Relaxed structures from a DFT study of MoH((CH3)3CN)2Cl adsorbed on Mo(110)

They can include metastable forms and reference structures, such as a clean host or a free molecule. Learned potentials proposed many of the starting structures, and made any amorphous part.

A slab (C8ClH19Mo101N2), relaxed in rev-vdW-DF2 with the first 50 atoms held:
131
Lattice="13.6343 0 0 -4.5448 12.8545 0 0 0 25" pbc="T T F"
Mo 0 0 6
Mo 2.727 0 6
Mo 5.454 0 6
Mo 8.181 0 6
Mo 10.907 0 6
Mo -0.909 2.571 6
Mo 1.818 2.571 6
Mo 4.545 2.571 6
Mo 7.272 2.571 6
Mo 9.998 2.571 6
Mo -1.818 5.142 6
Mo 0.909 5.142 6
Mo 3.636 5.142 6
Mo 6.363 5.142 6
Mo 9.089 5.142 6
Mo -2.727 7.713 6
Mo 0 7.713 6
Mo 2.727 7.713 6
Mo 5.454 7.713 6
Mo 8.181 7.713 6
Mo -3.636 10.284 6
Mo -0.909 10.284 6
Mo 1.818 10.284 6
Mo 4.545 10.284 6
Mo 7.272 10.284 6
Mo 0.909 1.286 8.226
Mo 3.636 1.286 8.226
Mo 6.363 1.286 8.226
Mo 9.089 1.286 8.226
Mo 11.816 1.286 8.226
Mo 0 3.856 8.226
Mo 2.727 3.856 8.226
Mo 5.454 3.856 8.226
Mo 8.181 3.856 8.226
Mo 10.907 3.856 8.226
Mo -0.909 6.427 8.226
Mo 1.818 6.427 8.226
Mo 4.545 6.427 8.226
Mo 7.272 6.427 8.226
Mo 9.999 6.427 8.226
Mo -1.818 8.998 8.226
Mo 0.909 8.998 8.226
Mo 3.636 8.998 8.226
Mo 6.363 8.998 8.226
Mo 9.089 8.998 8.226
Mo -2.727 11.569 8.226
Mo 0 11.569 8.226
Mo 2.727 11.569 8.226
Mo 5.454 11.569 8.226
Mo 8.181 11.569 8.226
Mo -0.901 2.568 10.448
Mo 6.363 5.122 10.427
Mo 9.066 5.126 10.44
Mo 11.802 5.127 10.438
Mo -0.897 10.307 10.436
Mo 1.831 10.288 10.43
Mo 4.533 10.283 10.438
Mo 6.362 12.85 10.45
Mo 2.719 0.011 10.451
Mo 5.457 0.009 10.459
Mo 8.181 0.002 10.459
Mo 1.817 2.57 10.455
Mo 4.541 2.567 10.458
Mo 7.27 2.562 10.461
Mo 10.004 2.562 10.463
Mo 0.903 5.149 10.463
Mo 3.637 5.143 10.452
Mo -2.717 7.715 10.486
Mo -0.007 7.722 10.486
Mo 2.722 7.715 10.458
Mo 5.463 7.707 10.465
Mo 8.19 7.708 10.496
Mo -3.613 10.289 10.453
Mo 7.28 10.28 10.463
Mo -4.536 12.845 10.458
Mo 0.023 11.606 12.529
Mo 0.918 1.281 12.598
Mo 3.636 1.301 12.598
Mo 6.38 1.303 12.599
Mo 9.088 1.277 12.601
Mo 11.823 1.28 12.595
Mo 2.741 3.837 12.592
Mo 10.938 3.816 12.581
Mo 0.005 3.866 12.597
Mo 5.477 3.87 12.589
Mo 8.186 3.873 12.577
Mo 1.903 6.358 12.627
Mo 4.555 6.416 12.573
Mo 0.888 8.962 12.632
Mo 3.608 8.992 12.582
Mo 6.29 9.048 12.64
Mo 2.729 11.554 12.582
Mo 5.44 11.571 12.591
Mo 8.147 11.567 12.574
Mo 10.032 6.348 12.665
Mo -0.841 6.393 12.706
Mo 7.285 6.445 12.673
Mo 9.06 8.903 12.733
Mo -1.789 9.098 12.65
Mo -2.799 11.561 12.655
N 7.528 8.097 13.991
N -0.543 7.965 14.134
H 10.839 5.896 14.361
Mo -2.657 7.724 14.547
H 1.979 7.041 14.829
Cl -2.565 10.394 14.961
H 1.579 9.492 15.174
H 0.714 5.824 15.315
C 1.152 6.808 15.546
H 9.215 6.84 15.509
H 5.437 7.191 15.491
C 0.1 7.921 15.52
C 7.431 8.064 15.475
H 6.749 5.986 15.578
H 5.98 9.685 15.614
H 7.677 10.224 15.677
H 0.022 10.083 15.816
C 6.432 6.986 15.918
C 0.75 9.262 15.869
H 9.451 8.639 15.995
C 6.981 9.433 16
C 8.816 7.733 16.058
H -1.569 6.695 16.303
H 1.64 6.753 16.533
C -0.961 7.588 16.589
H -1.6 8.455 16.827
H 1.17 9.224 16.887
H 6.344 6.969 17.016
H 8.777 7.444 17.119
H 6.938 9.428 17.101
H -0.475 7.292 17.532

A slab (C8ClH19Mo101N2), relaxed in rev-vdW-DF2 with the first 50 atoms held:
131
Lattice="13.6343 0 0 -4.5448 12.8545 0 0 0 25" pbc="T T F"
Mo 0 0 6
Mo 2.727 0 6
Mo 5.454 0 6
Mo 8.181 0 6
Mo 10.907 0 6
Mo -0.909 2.571 6
Mo 1.818 2.571 6
Mo 4.545 2.571 6
Mo 7.272 2.571 6
Mo 9.998 2.571 6
Mo -1.818 5.142 6
Mo 0.909 5.142 6
Mo 3.636 5.142 6
Mo 6.363 5.142 6
Mo 9.089 5.142 6
Mo -2.727 7.713 6
Mo 0 7.713 6
Mo 2.727 7.713 6
Mo 5.454 7.713 6
Mo 8.181 7.713 6
Mo -3.636 10.284 6
Mo -0.909 10.284 6
Mo 1.818 10.284 6
Mo 4.545 10.284 6
Mo 7.272 10.284 6
Mo 0.909 1.286 8.226
Mo 3.636 1.286 8.226
Mo 6.363 1.286 8.226
Mo 9.089 1.286 8.226
Mo 11.816 1.286 8.226
Mo 0 3.856 8.226
Mo 2.727 3.856 8.226
Mo 5.454 3.856 8.226
Mo 8.181 3.856 8.226
Mo 10.907 3.856 8.226
Mo -0.909 6.427 8.226
Mo 1.818 6.427 8.226
Mo 4.545 6.427 8.226
Mo 7.272 6.427 8.226
Mo 9.999 6.427 8.226
Mo -1.818 8.998 8.226
Mo 0.909 8.998 8.226
Mo 3.636 8.998 8.226
Mo 6.363 8.998 8.226
Mo 9.089 8.998 8.226
Mo -2.727 11.569 8.226
Mo 0 11.569 8.226
Mo 2.727 11.569 8.226
Mo 5.454 11.569 8.226
Mo 8.181 11.569 8.226
Mo 3.644 5.136 10.437
Mo 9.079 5.136 10.447
Mo -3.629 10.306 10.433
Mo -0.892 10.318 10.426
Mo 1.818 10.299 10.423
Mo 4.535 10.282 10.45
Mo 2.723 0.017 10.451
Mo 5.458 0.01 10.463
Mo 8.184 0.003 10.457
Mo 10.906 0.005 10.454
Mo -0.905 2.574 10.456
Mo 1.816 2.571 10.456
Mo 4.548 2.569 10.46
Mo 7.272 2.569 10.461
Mo 10.004 2.574 10.46
Mo 0.896 5.147 10.473
Mo 6.361 5.14 10.453
Mo 11.796 5.139 10.456
Mo -0.002 7.709 10.486
Mo 2.717 7.714 10.462
Mo 5.451 7.713 10.451
Mo 8.181 7.706 10.489
Mo 10.887 7.697 10.479
Mo 7.268 10.284 10.454
Mo -4.535 12.849 10.461
Mo 0.911 1.264 12.597
Mo 3.634 1.289 12.596
Mo 6.358 1.284 12.598
Mo 9.087 1.278 12.605
Mo 11.81 1.283 12.592
Mo 2.731 3.844 12.587
Mo 8.19 3.836 12.563
Mo 0.006 3.854 12.596
Mo 5.454 3.858 12.586
Mo 10.931 3.86 12.588
Mo 1.892 6.37 12.643
Mo 4.554 6.423 12.577
Mo 7.263 6.439 12.619
Mo 3.626 9.002 12.583
Mo -1.845 9.053 12.554
Mo 6.265 9.051 12.612
Mo -0.003 11.544 12.555
Mo 2.702 11.552 12.584
Mo 5.422 11.591 12.599
Mo 8.146 11.552 12.587
Mo 10.001 6.366 12.732
Mo 0.903 8.962 12.66
Mo 8.976 9.024 12.665
Mo -2.792 11.575 12.713
Mo -0.861 6.447 12.777
N 0.665 7.321 13.997
H 11.356 6.247 14.219
N 8.921 7.574 14.193
Mo -2.686 8.052 14.533
H 6.73 5.98 14.924
H 6.376 8.478 14.933
Cl -2.816 10.63 15.118
H -0.748 8.947 15.43
C 0.758 7.382 15.479
C 8.222 7.474 15.539
H 2.892 7.814 15.483
H 1.864 9.271 15.533
H 7.669 9.592 15.528
H 8.248 5.29 15.577
H 0.052 5.335 15.741
H 1.824 5.493 15.693
C 7.532 6.119 15.683
C 7.201 8.607 15.672
C 1.964 8.236 15.901
H -1.331 7.267 16.026
C -0.521 8.038 16.031
C 0.898 5.968 16.056
H 7.034 6.04 16.664
H 9.974 6.783 16.674
C 9.243 7.61 16.686
H 6.719 8.583 16.663
H 9.754 8.592 16.677
H 2.053 8.261 16.998
H -0.425 8.368 17.076
H 0.93 6.001 17.156
H 8.721 7.557 17.654

A slab (C8ClH19Mo101N2), relaxed in rev-vdW-DF2 with the first 50 atoms held:
131
Lattice="13.6343 0 0 -4.5448 12.8545 0 0 0 25" pbc="T T F"
Mo 0 0 6
Mo 2.727 0 6
Mo 5.454 0 6
Mo 8.181 0 6
Mo 10.907 0 6
Mo -0.909 2.571 6
Mo 1.818 2.571 6
Mo 4.545 2.571 6
Mo 7.272 2.571 6
Mo 9.998 2.571 6
Mo -1.818 5.142 6
Mo 0.909 5.142 6
Mo 3.636 5.142 6
Mo 6.363 5.142 6
Mo 9.089 5.142 6
Mo -2.727 7.713 6
Mo 0 7.713 6
Mo 2.727 7.713 6
Mo 5.454 7.713 6
Mo 8.181 7.713 6
Mo -3.636 10.284 6
Mo -0.909 10.284 6
Mo 1.818 10.284 6
Mo 4.545 10.284 6
Mo 7.272 10.284 6
Mo 0.909 1.286 8.226
Mo 3.636 1.286 8.226
Mo 6.363 1.286 8.226
Mo 9.089 1.286 8.226
Mo 11.816 1.286 8.226
Mo 0 3.856 8.226
Mo 2.727 3.856 8.226
Mo 5.454 3.856 8.226
Mo 8.181 3.856 8.226
Mo 10.907 3.856 8.226
Mo -0.909 6.427 8.226
Mo 1.818 6.427 8.226
Mo 4.545 6.427 8.226
Mo 7.272 6.427 8.226
Mo 9.999 6.427 8.226
Mo -1.818 8.998 8.226
Mo 0.909 8.998 8.226
Mo 3.636 8.998 8.226
Mo 6.363 8.998 8.226
Mo 9.089 8.998 8.226
Mo -2.727 11.569 8.226
Mo 0 11.569 8.226
Mo 2.727 11.569 8.226
Mo 5.454 11.569 8.226
Mo 8.181 11.569 8.226
Mo 0.003 0.017 10.44
Mo 1.829 2.606 10.445
Mo 4.555 2.563 10.441
Mo 7.272 2.571 10.44
Mo 9.997 2.576 10.45
Mo 5.448 7.683 10.429
Mo 0.911 12.848 10.441
Mo 6.352 12.831 10.445
Mo 8.175 0.002 10.453
Mo -0.893 2.57 10.489
Mo -1.812 5.138 10.464
Mo 0.906 5.149 10.451
Mo 3.644 5.143 10.459
Mo 6.369 5.142 10.453
Mo 9.104 5.138 10.453
Mo -0.01 7.71 10.455
Mo 2.723 7.712 10.459
Mo 8.181 7.712 10.464
Mo 10.905 7.714 10.457
Mo -0.922 10.286 10.467
Mo 1.816 10.284 10.454
Mo 4.547 10.27 10.47
Mo 7.268 10.27 10.46
Mo 9.994 10.291 10.485
Mo -1.819 12.849 10.459
Mo 11.716 1.241 12.63
Mo 1.026 1.283 12.647
Mo 3.725 1.25 12.564
Mo 6.369 1.282 12.599
Mo 9.013 1.286 12.591
Mo 2.788 3.884 12.56
Mo 5.484 3.862 12.575
Mo 8.164 3.869 12.583
Mo -0.901 6.405 12.6
Mo 1.802 6.436 12.572
Mo 10.014 6.409 12.598
Mo 4.572 6.468 12.579
Mo 7.274 6.451 12.595
Mo -1.817 9.01 12.611
Mo 0.896 8.998 12.598
Mo 3.621 8.975 12.585
Mo 6.401 9.006 12.629
Mo 9.173 8.952 12.617
Mo 2.721 11.545 12.598
Mo -0.001 11.555 12.597
Mo 5.4 11.559 12.629
Mo -0.036 3.811 12.69
Mo 10.85 3.852 12.667
Mo -2.742 11.572 12.718
Mo 8.181 11.584 12.68
N 6.755 10.591 13.949
H -3.307 12.839 14.235
N 0.469 2.608 14.319
Mo 13.173 0.772 14.601
H 2.684 4.268 14.77
Cl 10.997 2.247 14.877
H 3.139 2.53 15.117
H 0.41 5.12 15.379
H 8.746 9.482 15.411
C 6.791 10.454 15.428
C 2.554 3.396 15.464
H 7.364 8.348 15.469
C 1.074 3.057 15.619
H 4.986 9.247 15.553
H 4.692 10.999 15.685
H 8.39 11.851 15.671
H 6.66 12.601 15.709
C 7.737 9.317 15.836
C 5.381 10.187 15.97
C 7.315 11.77 16.019
C 0.309 4.298 16.106
H -0.762 4.078 16.222
H 1.545 1.06 16.435
H 2.994 3.747 16.412
C 0.933 1.944 16.677
H -0.135 1.656 16.818
H 7.834 9.26 16.932
H 0.711 4.638 17.073
H 5.396 10.104 17.068
H 7.362 11.757 17.119
H 1.253 2.31 17.664
